Relaxed surfaces of ZrSbCu (F-43m)

Miller indices refer to the conventional cell with roughly a = 6.3 Å. A slab's termination, or an adsorbate's site, needn't be the most stable one. Unless it was free, the lattice is the bulk crystal's, which may come from another functional.

A (100) slab (10 Cu, 10 Sb and 10 Zr atoms), relaxed in r2SCAN with the first 12 atoms held:
30
Lattice="6.2285 0 0 0 6.2285 0 0 0 29.0142" pbc="T T F"
Cu 4.671 1.557 12.171
Cu 1.557 4.671 12.171
Zr 0 0 13.729
Sb 3.114 0 13.729
Sb 0 3.114 13.729
Zr 3.114 3.114 13.729
Cu 1.557 1.557 15.286
Cu 4.671 4.671 15.286
Sb 0 0 16.843
Zr 3.114 0 16.843
Zr 0 3.114 16.843
Sb 3.114 3.114 16.843
Sb 3.269 0.155 7.303
Sb 6.049 2.934 7.286
Zr 2.673 3.526 7.75
Zr 0.412 5.788 7.75
Cu 1.546 1.544 8.988
Cu 4.658 4.661 8.988
Zr 0.238 3.353 10.37
Zr 2.891 6.006 10.398
Sb 6.118 0.115 10.628
Sb 3.23 3.004 10.628
Cu 4.672 1.557 18.837
Zr 1.558 1.557 19.036
Zr 4.672 4.672 19.036
Cu 1.559 4.673 19.665
Cu 6.062 0.166 20.563
Cu 3.28 2.948 20.563
Sb 3.279 0.165 20.862
Sb 6.065 2.951 20.86

A (110) slab (7 Cu, 7 Sb and 7 Zr atoms), relaxed in r2SCAN with the first 9 atoms held:
21
Lattice="4.4042 0 0 0 6.2285 0 0 0 28.2127" pbc="T T F"
Zr 0 0 11.904
Cu 2.202 1.557 11.904
Sb 0 3.114 11.904
Sb 2.202 0 14.106
Zr 2.202 3.114 14.106
Cu 0 4.671 14.106
Zr 0 0 16.308
Cu 2.202 1.557 16.308
Sb 0 3.114 16.308
Cu 2.202 1.817 6.955
Sb 0 3.411 7.337
Zr 0 0.421 7.964
Zr 2.202 2.634 9.404
Cu 0 4.46 9.73
Sb 2.202 5.936 9.812
Sb 2.202 5.936 18.401
Cu 0 4.46 18.483
Zr 2.202 2.634 18.809
Zr 0 0.421 20.249
Sb 0 3.411 20.876
Cu 2.202 1.817 21.257

A (331) slab (20 Cu, 20 Sb and 20 Zr atoms), relaxed in r2SCAN with the first 26 atoms held:
60
Lattice="4.4042 0 0 0 19.1976 0 0 0 29.2892" pbc="T T F"
Sb 0 4.042 11.787
Sb 2.202 13.64 11.787
Cu 2.202 2.526 12.144
Cu 0 12.125 12.144
Zr 0 1.01 12.501
Zr 2.202 10.609 12.501
Sb 2.202 7.578 13.216
Sb 0 17.177 13.216
Cu 0 6.062 13.573
Cu 2.202 15.661 13.573
Zr 2.202 4.547 13.93
Zr 0 14.146 13.93
Sb 2.202 1.516 14.645
Sb 0 11.114 14.645
Cu 0 0 15.002
Cu 2.202 9.599 15.002
Zr 0 8.083 15.359
Zr 2.202 17.682 15.359
Sb 0 5.052 16.074
Sb 2.202 14.651 16.074
Cu 2.202 3.536 16.431
Cu 0 13.135 16.431
Zr 0 2.021 16.788
Zr 2.202 11.62 16.788
Sb 2.202 8.588 17.502
Sb 0 18.187 17.502
Sb 0 3.189 7.491
Cu 0 13.008 7.846
Cu 2.202 1.862 7.946
Cu 2.202 14.61 8.37
Sb 0 16.704 8.493
Zr 0 0.43 8.606
Cu 0 5.388 8.794
Sb 2.202 6.788 8.783
Zr 2.202 11.976 9.417
Zr 2.202 3.914 9.736
Zr 0 14.27 10.01
Sb 0 10.087 10.311
Sb 2.202 0.548 10.449
Cu 2.202 8.621 10.597
Zr 2.202 16.443 10.742
Cu 0 18.043 10.818
Zr 0 6.95 11.026
Cu 2.202 16.522 17.83
Cu 0 7.159 17.953
Zr 2.202 5.392 18.458
Zr 0 14.972 18.508
Sb 2.202 2.44 18.865
Sb 0 12.062 18.859
Cu 2.202 10.534 19.181
Cu 0 0.969 19.423
Zr 2.202 18.678 19.399
Zr 0 9.198 20.095
Zr 0 3.487 20.455
Sb 0 6.347 20.516
Sb 2.202 15.961 20.509
Zr 2.202 12.984 20.562
Cu 2.202 4.912 21.13
Cu 0 14.533 21.149
Sb 2.202 10.148 21.745

A (311) slab (8 Cu, 8 Sb and 8 Zr atoms), relaxed in r2SCAN with the first 10 atoms held:
24
Lattice="4.4042 0 0 -2.2021 7.3036 0 0 0 29.5543" pbc="T T F"
Sb 2.202 5.976 11.725
Zr 2.202 0.664 12.664
Cu 0 5.312 13.134
Sb 0 2.656 13.603
Zr 2.202 4.648 14.542
Cu 2.202 1.992 15.012
Sb 0 6.64 15.481
Zr 0 1.328 16.42
Cu 2.202 5.976 16.89
Sb 2.202 3.32 17.359
Sb 0 5.497 7.536
Cu 2.202 0.659 7.86
Cu 2.202 4.525 8.621
Zr 2.202 7.135 9.208
Sb 2.202 2.199 9.835
Zr 0 4.517 10.39
Cu 0 1.707 11.233
Cu 0 2.618 18.698
Zr 0 5.214 18.994
Sb 0 0.105 19.181
Zr 2.202 2.633 20.34
Cu 0 7.211 20.828
Zr 2.202 5.705 21.482
Sb 0 3.858 21.828
